Relaxed structures: I4/mmm TaNi2(001) on R-3m AgScO2(01-12)

2 cells of TaNi2(001) on 1 of AgScO2(01-12), with [010] along [2-1-10]; the film is strained by +3.0% and +2.1% in the plane and −1.5% along its normal. The learned potential PET-MAD placed the film on the substrate, for up to three pairs of terminations. DFT then relaxed up to 6 Å on each side of the interface, with the rest of the substrate held and the rest of the film rigid, and the same atoms of each slab alone.

The interface (7 Ag, 12 Ni, 14 O, 7 Sc and 6 Ta atoms), relaxed in r2SCAN+rVV10:
46
Lattice="3.1994 0 0 0 6.4604 0 0 0 43.2" pbc="T T F"
O 3.198 3.623 7.258
Ag 3.199 1.649 7.838
Sc 1.601 4.682 7.848
O 0 6.079 8.284
O 1.6 4.469 9.862
Ag 1.601 2.486 10.444
Sc 0 5.757 10.368
O 1.601 0.5 10.979
O 0 5.272 12.438
Sc 1.6 0.061 13.029
Ag 0 3.292 13.029
O 0 1.311 13.62
O 1.6 6.064 15.093
Sc 0 0.854 15.684
Ag 1.6 4.084 15.684
O 1.6 2.103 16.275
O 0 0.396 17.748
Sc 1.6 1.646 18.339
Ag 0 4.876 18.339
O 0 2.896 18.93
O 1.599 1.178 20.384
Sc 3.198 2.426 20.972
Ag 1.599 5.679 21.187
O 1.599 3.64 21.76
O 3.198 1.755 22.89
Sc 1.598 2.763 23.637
Ag 3.188 6.304 24.216
O 3.197 3.432 24.971
Ni 1.587 4.785 25.842
Ni 1.589 0.998 25.938
Ta 3.19 2.859 26.905
Ta 3.188 6.109 27.205
Ni 1.589 4.346 28.307
Ni 1.589 1.395 28.367
Ni 3.189 2.884 29.648
Ni 3.188 6.092 29.655
Ta 1.589 1.253 30.914
Ta 1.589 4.484 30.914
Ni 3.186 2.869 32.201
Ni 3.186 6.099 32.201
Ni 1.587 1.255 33.453
Ni 1.587 4.485 33.453
Ta 3.184 2.864 34.77
Ta 3.184 6.094 34.77
Ni 1.583 1.25 35.953
Ni 1.583 4.481 35.953

The slab of R-3m AgScO2(01-12) alone (7 Ag, 14 O and 7 Sc atoms), relaxed in r2SCAN+rVV10:
28
Lattice="3.1994 0 0 0 6.4604 0 0 0 30.24" pbc="T T F"
O 3.198 3.623 6.692
Ag 3.199 1.649 7.272
Sc 1.601 4.682 7.282
O 0 6.079 7.717
O 1.6 4.469 9.296
Sc 0 5.757 9.801
Ag 1.601 2.486 9.878
O 1.601 0.5 10.412
O 0 5.272 11.872
Sc 1.6 0.061 12.463
Ag 0 3.292 12.463
O 0 1.311 13.054
O 1.6 6.064 14.527
Sc 0 0.854 15.118
Ag 1.6 4.084 15.118
O 1.6 2.103 15.709
O 0 0.396 17.182
Sc 1.6 1.646 17.773
Ag 0 4.876 17.773
O 0 2.896 18.364
O 1.6 1.198 19.826
Sc 0 2.402 20.437
Ag 1.6 5.672 20.364
O 1.6 3.693 20.944
O 0 2.076 22.522
Ag 0 0.048 22.94
Sc 1.599 3.478 22.957
O 3.199 4.542 23.535

The strained slab of I4/mmm TaNi2(001) alone (12 Ni and 6 Ta atoms), relaxed in r2SCAN+rVV10:
18
Lattice="3.1994 0 0 0 6.4604 0 0 0 24" pbc="T T F"
Ni 1.588 1.259 6.969
Ni 1.588 4.489 6.969
Ta 3.188 2.874 8.168
Ta 3.188 6.104 8.168
Ni 1.588 1.259 9.457
Ni 1.588 4.489 9.457
Ni 3.188 2.874 10.717
Ni 3.188 6.104 10.717
Ta 1.588 1.258 12
Ta 1.588 4.488 12
Ni 3.185 2.874 13.287
Ni 3.185 6.104 13.287
Ni 1.586 1.259 14.539
Ni 1.586 4.49 14.539
Ta 3.183 2.869 15.855
Ta 3.183 6.099 15.855
Ni 1.582 1.255 17.039
Ni 1.582 4.485 17.039
